Relaxed crystal structures

CuMgCoO3 (Cm), relaxed in r2SCAN+U:
{"group": "Cm", "cell": {"a": 5.405, "b": 2.893, "c": 7.494, "beta": 98.24}, "sites": [["Cu", "2a", 0, 0, 0], ["Co", "2a", 0.3035, 0, 0.3381], ["Mg", "2a", 0.696, 0, 0.6671], ["O", "2a", 0.589, 0, 0.1783], ["O", "2a", 1.0027, 0, 0.5062], ["O", "2a", 0.4062, 0, 0.8219]]}

CuMgCoO3 (P21/m), relaxed in r2SCAN+U:
{"group": "P2_1/m", "cell": {"a": 5.115, "b": 2.923, "c": 8.127, "beta": 101.98}, "sites": [["Cu", "2e", 0.2153, 0.75, -0.0014], ["Co", "2e", 0.0382, 0.75, 0.3523], ["Mg", "2e", 0.5305, 0.25, 0.335], ["O", "2e", 0.3078, 0.75, 0.2281], ["O", "2e", 0.8499, 0.25, 0.2319], ["O", "2e", 0.7705, 0.75, 0.5021]]}

CuMgCoO3 (P21/m), relaxed in r2SCAN+U:
{"group": "P2_1/m", "cell": {"a": 9.295, "b": 4.113, "c": 3.072, "beta": 96.99}, "sites": [["Cu", "2e", 0.0883, 0.75, 0.2032], ["Mg", "2e", 0.2514, 0.25, 0.6838], ["Co", "2e", 0.4193, 0.75, 0.2156], ["O", "2e", 0.0979, 0.25, 0.1429], ["O", "2e", 0.2578, 0.75, 0.6288], ["O", "2e", 0.4141, 0.25, 0.2122]]}

CuMgCoO3 (P21/m), relaxed in r2SCAN+U:
{"group": "P2_1/m", "cell": {"a": 5.017, "b": 2.894, "c": 48.105, "beta": 90.03}, "sites": [["Mg", "2e", 0.25, 0.25, 0], ["O", "2e", 0.5837, 0.25, 0.0254], ["O", "2e", 0.0833, 0.75, 0.0255], ["Mg", "2e", 0.9171, 0.25, 0.0509], ["Mg", "2e", 0.4168, 0.75, 0.0509], ["O", "2e", 0.2515, 0.25, 0.0763], ["O", "2e", 0.7494, 0.75, 0.0764], ["Mg", "2e", 0.5852, 0.25, 0.1018], ["Mg", "2e", 0.0824, 0.75, 0.1018], ["O", "2e", 0.923, 0.25, 0.1267], ["O", "2e", 0.4106, 0.75, 0.1271], ["Co", "2e", 0.2534, 0.25, 0.1516], ["Mg", "2e", 0.7514, 0.75, 0.154], ["O", "2e", 0.564, 0.25, 0.1727], ["O", "2e", 0.1061, 0.75, 0.1718], ["Cu", "2e", 0.5639, 0.25, 0.2105], ["Cu", "2e", 0.1023, 0.75, 0.2101], ["O", "2e", 0.5819, 0.25, 0.2484], ["O", "2e", 0.0829, 0.75, 0.2482], ["Co", "2e", 0.9158, 0.25, 0.2681], ["Co", "2e", 0.4157, 0.75, 0.2683], ["O", "2e", 0.2485, 0.25, 0.2881], ["O", "2e", 0.7497, 0.75, 0.288], ["Cu", "2e", 0.2487, 0.25, 0.3261], ["Cu", "2e", 0.7499, 0.75, 0.3261], ["O", "2e", 0.2496, 0.25, 0.3642], ["O", "2e", 0.7496, 0.75, 0.3642], ["Co", "2e", 0.583, 0.25, 0.3841], ["Co", "2e", 0.0829, 0.75, 0.3841], ["O", "2e", 0.9163, 0.25, 0.404], ["O", "2e", 0.4163, 0.75, 0.404], ["Cu", "2e", 0.9164, 0.25, 0.442], ["Cu", "2e", 0.4165, 0.75, 0.442], ["O", "2e", 0.9166, 0.25, 0.4801], ["O", "2e", 0.4166, 0.75, 0.4801], ["Co", "2e", 0.25, 0.25, 0.5]]}

CuMgCoO3 (P21/m), no spin, relaxed in r2SCAN+U:
{"group": "P2_1/m", "cell": {"a": 5.909, "b": 2.887, "c": 40.909, "beta": 94.71}, "sites": [["Co", "2e", 0.955, 0.25, 0.0286], ["Cu", "2e", 0.455, 0.75, 0.0286], ["O", "2e", 0.1469, 0.75, 0.0168], ["O", "2e", 0.7632, 0.75, 0.0405], ["Co", "2e", 0.865, 0.75, 0.0859], ["Cu", "2e", 0.365, 0.25, 0.0859], ["O", "2e", 0.0569, 0.25, 0.0741], ["O", "2e", 0.6732, 0.25, 0.0977], ["Co", "2e", 0.7749, 0.25, 0.1432], ["Cu", "2e", 0.275, 0.75, 0.1432], ["O", "2e", 0.9669, 0.75, 0.1313], ["O", "2e", 0.583, 0.75, 0.155], ["Co", "2e", 0.6853, 0.75, 0.2005], ["Cu", "2e", 0.1856, 0.25, 0.2006], ["O", "2e", 0.8771, 0.25, 0.1886], ["O", "2e", 0.4944, 0.25, 0.2125], ["Co", "2e", 0.5962, 0.25, 0.258], ["Cu", "2e", 0.0982, 0.75, 0.2564], ["O", "2e", 0.7878, 0.75, 0.2457], ["O", "2e", 0.4073, 0.75, 0.2692], ["Co", "2e", 0.4886, 0.75, 0.3149], ["Cu", "2e", 0.9983, 0.25, 0.3069], ["O", "2e", 0.6893, 0.25, 0.305], ["O", "2e", 0.2943, 0.25, 0.321], ["O", "2e", 0.5574, 0.75, 0.3655], ["Mg", "2e", 0.2925, 0.25, 0.3692], ["O", "2e", 0.0488, 0.75, 0.3718], ["Mg", "2e", 0.807, 0.25, 0.3691], ["Mg", "2e", 0.5814, 0.75, 0.422], ["O", "2e", 0.3349, 0.25, 0.4215], ["Mg", "2e", 0.0796, 0.75, 0.4217], ["O", "2e", 0.8262, 0.25, 0.4219], ["O", "2e", 0.6103, 0.75, 0.4741], ["Mg", "2e", 0.3606, 0.25, 0.4739], ["O", "2e", 0.1101, 0.75, 0.4738], ["Mg", "2e", 0.8597, 0.25, 0.4739]]}

CuMgCoO3 (Cm), relaxed in r2SCAN+U:
{"group": "Cm", "cell": {"a": 5.387, "b": 2.895, "c": 15.017, "beta": 98.2}, "sites": [["Cu", "2a", 0, 0, 0], ["O", "2a", 0.5896, 0, 0.0889], ["Co", "2a", 0.3085, 0, 0.1689], ["O", "2a", 0.0273, 0, 0.2487], ["Cu", "2a", 0.614, 0, 0.3377], ["O", "2a", 0.2003, 0, 0.4267], ["Co", "2a", 0.9149, 0, 0.5065], ["O", "2a", 0.6143, 0, 0.5907], ["Mg", "2a", 0.3105, 0, 0.6704], ["O", "2a", 0.0039, 0, 0.7518], ["Mg", "2a", 0.695, 0, 0.8339], ["O", "2a", 0.4055, 0, 0.9113]]}

CuMgCoO3 (P21/c), relaxed in r2SCAN+U:
{"group": "P2_1/c", "cell": {"a": 3.076, "b": 9.141, "c": 8.206, "beta": 90.32}, "sites": [["Cu", "4e", 0.2241, 0.0842, 0.1229], ["Co", "4e", 0.2068, 0.0825, 0.6284], ["Mg", "4e", 0.6865, 0.2493, 0.3762], ["O", "4e", 0.6418, 0.2561, 0.1265], ["O", "4e", 0.2231, 0.0847, 0.3692], ["O", "4e", 0.1624, 0.0949, 0.882]]}

CuMgCoO3 (C2), relaxed in r2SCAN+U:
{"group": "C2", "cell": {"a": 5.071, "b": 3.048, "c": 14.936, "beta": 94.2}, "sites": [["O", "2a", 0, 0, 0], ["Cu", "4c", 0.2936, 0.1898, 0.0858], ["O", "4c", 0.5914, 0.3686, 0.1743], ["Co", "4c", 0.9492, 0.3465, 0.2547], ["O", "4c", 0.3005, 0.3412, 0.3392], ["Mg", "4c", 0.651, 0.342, 0.4185], ["O", "2b", 0, 0.3419, 0.5]]}

CuMgCoO3 (P3m1), relaxed in r2SCAN+U:
{"group": "P3m1", "cell": {"a": 2.992, "c": 8.199}, "sites": [["Co", "1a", 0, 0, 0], ["O", "1b", "1/3", "2/3", 0.1144], ["Mg", "1b", "1/3", "2/3", 0.3526], ["O", "1c", "2/3", "1/3", 0.4413], ["Cu", "1c", "2/3", "1/3", 0.6658], ["O", "1c", "2/3", "1/3", 0.8881]]}

CuMgCoO3 (P21/m), relaxed in r2SCAN+U:
{"group": "P2_1/m", "cell": {"a": 5.024, "b": 2.896, "c": 32.084, "beta": 92.95}, "sites": [["Cu", "2e", 0.054, 0.25, 0.413], ["Cu", "2e", 0.4447, 0.25, 0.5869], ["Cu", "2e", 0.6437, 0.25, 0.2389], ["Cu", "2e", 0.8174, 0.25, 0.7605], ["Mg", "2e", 0.2504, 0.25, 0], ["Mg", "2e", 0.6099, 0.25, 0.0764], ["Mg", "2e", 0.893, 0.25, 0.9236], ["Mg", "2e", 0.9668, 0.25, 0.1547], ["Co", "2e", 0.1408, 0.25, 0.6741], ["Co", "2e", 0.3594, 0.25, 0.3262], ["Co", "2e", 0.5364, 0.25, 0.8488], ["Co", "2e", 0.75, 0.25, 0.5], ["O", "2e", 0.0353, 0.25, 0.3558], ["O", "2e", 0.0734, 0.25, 0.4702], ["O", "2e", 0.2184, 0.25, 0.8863], ["O", "2e", 0.2943, 0.25, 0.1144], ["O", "2e", 0.4265, 0.25, 0.5298], ["O", "2e", 0.4636, 0.25, 0.6441], ["O", "2e", 0.5721, 0.25, 0.9619], ["O", "2e", 0.6209, 0.25, 0.1814], ["O", "2e", 0.6822, 0.25, 0.2961], ["O", "2e", 0.8167, 0.25, 0.7036], ["O", "2e", 0.8364, 0.25, 0.8173], ["O", "2e", 0.9305, 0.25, 0.0383]]}
